Relaxed structures: Fm-3m Ag(100) on P-62m SrAs(10-10)

12 cells of Ag(100) on 2 of SrAs(10-10), with [010] along [1-210]; the film is strained by +1.9% and +1.2% in the plane and −2.2% along its normal. The learned potential PET-MAD placed the film on the substrate, for up to three pairs of terminations. DFT then relaxed up to 6 Å on each side of the interface, with the rest of the substrate held and the rest of the film rigid, and the same atoms of each slab alone.

The interface (Ag72As48Sr48), relaxed in r2SCAN+rVV10:
168
Lattice="0 8.2628 0 -12.4844 0 0 0 0 51.84" pbc="T T F"
Sr -9.363 2.33 6.608
Sr -3.121 2.33 6.608
As -11.238 0.028 6.701
As -7.496 0.028 6.695
As -4.996 0.028 6.701
As -1.254 0.028 6.695
Sr -6.241 5.605 6.836
Sr 0.001 5.605 6.836
As -10.617 4.143 8.894
As -8.106 4.144 8.892
As -4.375 4.143 8.894
As -1.864 4.144 8.892
Sr -6.246 1.588 9.048
Sr -0.003 1.588 9.048
Sr -9.364 7.087 8.988
Sr -3.122 7.087 8.988
Sr -6.242 5.413 11.201
Sr 0 5.413 11.201
As -11.208 0 11.366
As -7.519 0 11.366
As -4.966 0 11.366
As -1.277 0 11.366
Sr -9.363 2.665 11.521
Sr -3.121 2.665 11.521
Sr -9.363 6.796 13.595
Sr -3.121 6.796 13.595
As -11.208 4.131 13.751
As -7.519 4.131 13.751
As -4.966 4.131 13.751
As -1.277 4.131 13.751
Sr -6.242 1.282 13.916
Sr 0 1.282 13.916
As -10.609 0 16.136
As -8.118 0 16.136
As -4.367 0 16.136
As -1.875 0 16.136
Sr -9.363 2.934 16.136
Sr -3.121 2.934 16.136
Sr -6.242 5.699 16.136
Sr 0 5.699 16.136
Sr -6.242 1.282 18.357
Sr 0 1.282 18.357
As -11.208 4.131 18.521
As -7.519 4.131 18.521
As -4.966 4.131 18.521
As -1.277 4.131 18.521
Sr -9.363 6.796 18.677
Sr -3.121 6.796 18.677
Sr -9.363 2.665 20.751
Sr -3.121 2.665 20.751
As -11.208 0 20.907
As -7.519 0 20.907
As -4.966 0 20.907
As -1.277 0 20.907
Sr -6.242 5.413 21.071
Sr 0 5.413 21.071
Sr -6.242 1.568 23.292
Sr 0 1.568 23.292
As -10.609 4.131 23.292
As -8.118 4.131 23.292
As -4.367 4.131 23.292
As -1.875 4.131 23.292
Sr -9.363 7.065 23.292
Sr -3.121 7.065 23.292
Sr -6.242 5.413 25.512
Sr 0 5.413 25.512
As -11.208 0 25.677
As -7.519 0 25.677
As -4.966 0 25.677
As -1.277 0 25.677
Sr -9.363 2.665 25.832
Sr -3.121 2.665 25.832
Sr -9.363 6.796 27.907
Sr -3.121 6.796 27.907
As -11.208 4.131 28.062
As -7.519 4.131 28.062
As -4.966 4.131 28.062
As -1.277 4.131 28.062
Sr -6.242 1.282 28.227
Sr 0 1.282 28.227
As -10.617 0.01 30.424
As -8.109 0.007 30.402
As -4.377 0.006 30.403
As -1.869 0.01 30.425
Sr -6.243 5.691 30.437
Sr -0.001 5.703 30.428
Sr -9.357 2.92 30.492
Sr -3.128 2.919 30.491
Sr -6.243 1.259 32.659
Sr 0 1.298 32.673
As -11.219 4.132 32.827
As -1.271 4.13 32.824
Sr -9.324 6.71 32.801
Sr -3.161 6.707 32.801
As -7.508 4.117 32.881
As -4.98 4.117 32.879
Ag -0.019 5.31 35.074
Ag -10.448 3.016 35.157
Ag -2.067 3.017 35.151
Ag -6.259 7.274 35.213
Ag -8.378 0.941 35.266
Ag -4.139 0.942 35.271
Ag -6.262 3.031 35.281
Ag -8.28 5.122 35.295
Ag -4.237 5.122 35.293
Ag -10.492 7.318 35.496
Ag -2.028 7.319 35.505
Ag -0.018 0.956 35.621
Ag -10.41 5.094 37.227
Ag -2.108 5.092 37.228
Ag -6.26 1.031 37.253
Ag -10.359 1.129 37.35
Ag -8.324 3.08 37.262
Ag -4.196 3.081 37.261
Ag -0.016 3.177 37.267
Ag -6.259 5.15 37.312
Ag -8.311 7.168 37.272
Ag -4.209 7.166 37.273
Ag -2.159 1.134 37.351
Ag -0.015 7.08 37.402
Ag -0.017 1.02 39.236
Ag -2.123 7.222 39.248
Ag -8.315 1.006 39.268
Ag -4.203 1.006 39.268
Ag -10.411 3.106 39.292
Ag -6.259 3.078 39.268
Ag -2.107 3.107 39.293
Ag -8.348 5.145 39.27
Ag -4.17 5.146 39.27
Ag -0.017 5.123 39.309
Ag -10.395 7.221 39.25
Ag -6.259 7.226 39.264
Ag -10.42 1.018 41.251
Ag -6.259 1.018 41.251
Ag -2.097 1.018 41.251
Ag -8.339 3.084 41.251
Ag -4.178 3.084 41.251
Ag -0.017 3.084 41.251
Ag -10.42 5.15 41.251
Ag -6.259 5.15 41.251
Ag -2.097 5.15 41.251
Ag -8.339 7.215 41.251
Ag -4.178 7.215 41.251
Ag -0.017 7.215 41.251
Ag -8.343 1.017 43.259
Ag -4.182 1.017 43.259
Ag -0.02 1.017 43.259
Ag -10.424 3.083 43.259
Ag -6.263 3.083 43.259
Ag -2.101 3.083 43.259
Ag -8.343 5.148 43.259
Ag -4.182 5.148 43.259
Ag -0.02 5.148 43.259
Ag -10.424 7.214 43.259
Ag -6.263 7.214 43.259
Ag -2.101 7.214 43.259
Ag -10.425 1.018 45.217
Ag -6.263 1.018 45.217
Ag -2.102 1.018 45.217
Ag -8.344 3.084 45.217
Ag -4.182 3.084 45.217
Ag -0.021 3.084 45.217
Ag -10.425 5.15 45.217
Ag -6.263 5.15 45.217
Ag -2.102 5.15 45.217
Ag -8.344 7.216 45.217
Ag -4.182 7.216 45.217
Ag -0.021 7.216 45.217

The strained slab of Fm-3m Ag(100) alone (Ag72), relaxed in r2SCAN+rVV10:
72
Lattice="0 8.2628 0 -12.4844 0 0 0 0 23.04" pbc="T T F"
Ag -8.342 1.026 6.555
Ag -4.181 1.026 6.555
Ag -0.019 1.026 6.555
Ag -10.423 3.091 6.555
Ag -6.261 3.091 6.555
Ag -2.1 3.091 6.555
Ag -8.342 5.157 6.555
Ag -4.181 5.157 6.555
Ag -0.019 5.157 6.555
Ag -10.423 7.223 6.555
Ag -6.261 7.223 6.555
Ag -2.1 7.223 6.555
Ag -10.422 1.024 8.514
Ag -6.261 1.024 8.514
Ag -2.099 1.024 8.514
Ag -8.341 3.09 8.514
Ag -4.18 3.09 8.514
Ag -0.018 3.09 8.514
Ag -10.422 5.156 8.514
Ag -6.261 5.156 8.514
Ag -2.099 5.156 8.514
Ag -8.341 7.221 8.514
Ag -4.18 7.221 8.514
Ag -0.018 7.221 8.514
Ag -8.34 1.023 10.521
Ag -4.178 1.023 10.521
Ag -0.017 1.023 10.521
Ag -10.42 3.089 10.521
Ag -6.259 3.089 10.521
Ag -2.097 3.089 10.521
Ag -8.34 5.155 10.521
Ag -4.178 5.155 10.521
Ag -0.017 5.155 10.521
Ag -10.42 7.221 10.521
Ag -6.259 7.221 10.521
Ag -2.097 7.221 10.521
Ag -10.419 1.024 12.519
Ag -6.257 1.024 12.519
Ag -2.096 1.024 12.519
Ag -8.338 3.089 12.519
Ag -4.176 3.089 12.519
Ag -0.015 3.089 12.519
Ag -10.419 5.155 12.519
Ag -6.257 5.155 12.519
Ag -2.096 5.155 12.519
Ag -8.338 7.221 12.519
Ag -4.176 7.221 12.519
Ag -0.015 7.221 12.519
Ag -8.342 1.022 14.526
Ag -4.18 1.022 14.526
Ag -0.019 1.022 14.526
Ag -10.422 3.088 14.526
Ag -6.261 3.088 14.526
Ag -2.1 3.088 14.526
Ag -8.342 5.154 14.526
Ag -4.18 5.154 14.526
Ag -0.019 5.154 14.526
Ag -10.422 7.219 14.526
Ag -6.261 7.219 14.526
Ag -2.1 7.219 14.526
Ag -10.423 1.024 16.485
Ag -6.262 1.024 16.485
Ag -2.1 1.024 16.485
Ag -8.342 3.09 16.485
Ag -4.181 3.09 16.485
Ag -0.019 3.09 16.485
Ag -10.423 5.155 16.485
Ag -6.262 5.155 16.485
Ag -2.1 5.155 16.485
Ag -8.342 7.221 16.485
Ag -4.181 7.221 16.485
Ag -0.019 7.221 16.485
